Relaxed structures from a DFT study of the etch step *HfBr + HBr(g) → *HfBr-Br + H (on 1 O) (HBr splitting its H-Br bond; once the site has reacted with 1 HBr) on bare amorphous HfO2

They can include metastable forms and reference structures, such as a clean host or a free molecule. Learned potentials proposed many of the starting structures, and made any amorphous part.

A slab (Br2H8Hf28O59), relaxed in r2SCAN+rVV10 with the first 49 atoms held:
97
Lattice="11.0452 0 0 -0.3012 10.8186 0 0 0 27.5" pbc="T T F"
H 3.936 6.808 6
O 4.147 7.473 6.655
H 0.503 1.544 7.021
H 2.618 3.776 7.005
O 1.034 0.885 7.479
O 1.971 3.436 7.627
H 6.892 8.544 7.691
O 1.544 9.102 7.869
O 9.528 8.735 8.066
Hf 3.057 7.979 8.209
H 4.377 10.627 8.22
O 2.018 6.307 8.3
O 4.565 9.685 8.312
O 6.901 8.257 8.61
Hf -0.088 9.996 8.559
O 10.165 4.413 8.75
Hf 2.333 1.742 8.914
O 4.261 1.958 8.916
Hf 1.026 4.792 8.981
H 6.879 6.044 8.958
O 9.872 0.572 9.287
O 6.962 5.309 9.578
O 7.571 2.533 9.751
Hf 8.725 8.243 9.782
O 1.72 0.124 9.932
Hf 5.617 9.168 10.042
O 1.548 3.061 10.13
Hf 8.717 4.309 10.109
O 3.958 7.954 10.117
Hf 5.618 2.347 10.356
O 9.403 6.454 10.389
O 10.53 9.066 10.431
O 5.564 0.263 10.567
Hf 8.797 1.012 10.78
O 7.66 9.826 10.836
O 0.983 5.385 10.872
O 5.046 4.194 10.951
O 6.887 7.56 10.973
O 9.74 2.813 11.215
Hf 6.206 5.764 11.69
O 1.466 8.172 11.661
Hf 0.733 10.249 11.7
Hf -0.152 6.857 11.828
Hf 0.517 3.438 11.92
O 7.726 4.499 11.956
O 4.279 2.079 12.061
O 6.846 1.814 12.203
Hf 3.387 7.977 12.179
O 5.192 9.052 12.168
O 9.951 0.18 12.289
O 4.164 6.141 12.326
O 0.994 1.492 12.378
O 2.826 10.195 12.516
Hf 5.141 0.305 12.625
O 10.32 5.07 12.629
Hf 3.985 3.965 12.736
O 9.405 8.083 12.799
Hf 7.349 8.716 12.751
O 2.007 4.129 13.141
O 6.757 6.883 13.447
Hf 7.444 3.114 13.638
O 5.75 4.392 13.613
O 6.666 10.455 13.569
O 0.469 9.892 13.763
Hf 10.745 1.036 14.028
O 0.469 6.883 13.997
O -0.074 3.133 14.183
O 2.998 8.13 14.273
O 8.759 1.67 14.402
O 4.482 0.264 14.503
O 3.77 2.842 14.504
Hf 10.362 5.165 14.616
O 8.373 4.724 14.716
Hf 10.138 8.559 14.717
Hf 2.352 10.185 14.807
O 7.945 8.692 14.866
Hf 1.911 3.278 15.003
O 1.53 1.252 15.099
O 6.305 2.445 15.194
O 3.416 5.207 15.182
Hf 7.516 6.524 15.274
Hf 7.63 10.806 15.265
Hf 2.147 6.699 15.425
O 9.661 10.446 15.443
Hf 5.065 4.063 15.733
O 9.537 6.803 15.657
O 0.932 4.945 15.831
O 0.94 8.603 15.972
Hf 4.881 1.005 16.335
O 6.185 5.602 16.303
O 3.055 10.582 16.624
O 6.618 0.112 16.689
H 0.996 8.832 16.909
O 4.405 2.8 17.095
Br 3.066 7.137 17.791
H 5.829 7.583 17.953
Br 7.231 7.892 18.039

A slab (Br2H8Hf28O59), relaxed in r2SCAN+rVV10 with the first 49 atoms held:
97
Lattice="11.0452 0 0 -0.3012 10.8186 0 0 0 27.5" pbc="T T F"
H 3.936 6.808 6
O 4.147 7.473 6.655
H 0.503 1.544 7.021
H 2.618 3.776 7.005
O 1.034 0.885 7.479
O 1.971 3.436 7.627
H 6.892 8.544 7.691
O 1.544 9.102 7.869
O 9.528 8.735 8.066
Hf 3.057 7.979 8.209
H 4.377 10.627 8.22
O 2.018 6.307 8.3
O 4.565 9.685 8.312
O 6.901 8.257 8.61
Hf -0.088 9.996 8.559
O 10.165 4.413 8.75
Hf 2.333 1.742 8.914
O 4.261 1.958 8.916
Hf 1.026 4.792 8.981
H 6.879 6.044 8.958
O 9.872 0.572 9.287
O 6.962 5.309 9.578
O 7.571 2.533 9.751
Hf 8.725 8.243 9.782
O 1.72 0.124 9.932
Hf 5.617 9.168 10.042
O 1.548 3.061 10.13
Hf 8.717 4.309 10.109
O 3.958 7.954 10.117
Hf 5.618 2.347 10.356
O 9.403 6.454 10.389
O 10.53 9.066 10.431
O 5.564 0.263 10.567
Hf 8.797 1.012 10.78
O 7.66 9.826 10.836
O 0.983 5.385 10.872
O 5.046 4.194 10.951
O 6.887 7.56 10.973
O 9.74 2.813 11.215
Hf 6.206 5.764 11.69
O 1.466 8.172 11.661
Hf 0.733 10.249 11.7
Hf -0.152 6.857 11.828
Hf 0.517 3.438 11.92
O 7.726 4.499 11.956
O 4.279 2.079 12.061
O 6.846 1.814 12.203
Hf 3.387 7.977 12.179
O 5.192 9.052 12.168
O 9.954 0.179 12.287
O 4.171 6.139 12.326
O 1.002 1.491 12.377
O 2.832 10.187 12.528
Hf 5.145 0.308 12.637
O 10.292 5.059 12.614
Hf 3.968 3.973 12.714
Hf 7.347 8.717 12.747
O 9.414 8.088 12.762
O 1.995 4.146 13.133
O 6.759 6.894 13.491
Hf 7.445 3.118 13.643
O 5.732 4.373 13.627
O 6.657 10.454 13.586
O 0.475 9.889 13.749
Hf 10.743 1.033 14.026
O 0.461 6.863 13.97
O 10.956 3.123 14.16
O 2.989 8.101 14.27
O 8.755 1.672 14.407
O 4.472 0.245 14.527
O 3.732 2.817 14.451
Hf 10.311 5.147 14.594
Hf 10.153 8.572 14.684
O 8.311 4.736 14.791
O 7.993 8.714 14.798
Hf 2.342 10.14 14.797
Hf 1.879 3.27 14.989
O 1.525 1.241 15.106
O 6.292 2.386 15.176
O 3.388 5.147 15.21
Hf 7.643 10.797 15.281
Hf 7.544 6.642 15.357
Hf 2.118 6.658 15.419
O 9.678 10.453 15.431
O 9.541 6.811 15.585
Hf 5.002 3.898 15.687
O 0.883 4.927 15.804
O 0.928 8.582 15.945
Hf 4.863 0.862 16.391
O 6.104 5.514 16.396
O 3.041 10.456 16.635
O 6.645 0.1 16.713
H 0.973 8.795 16.888
O 4.331 2.683 17.056
H 5.843 6.02 17.185
Br 7.293 7.891 17.681
Br 2.932 7.029 17.806
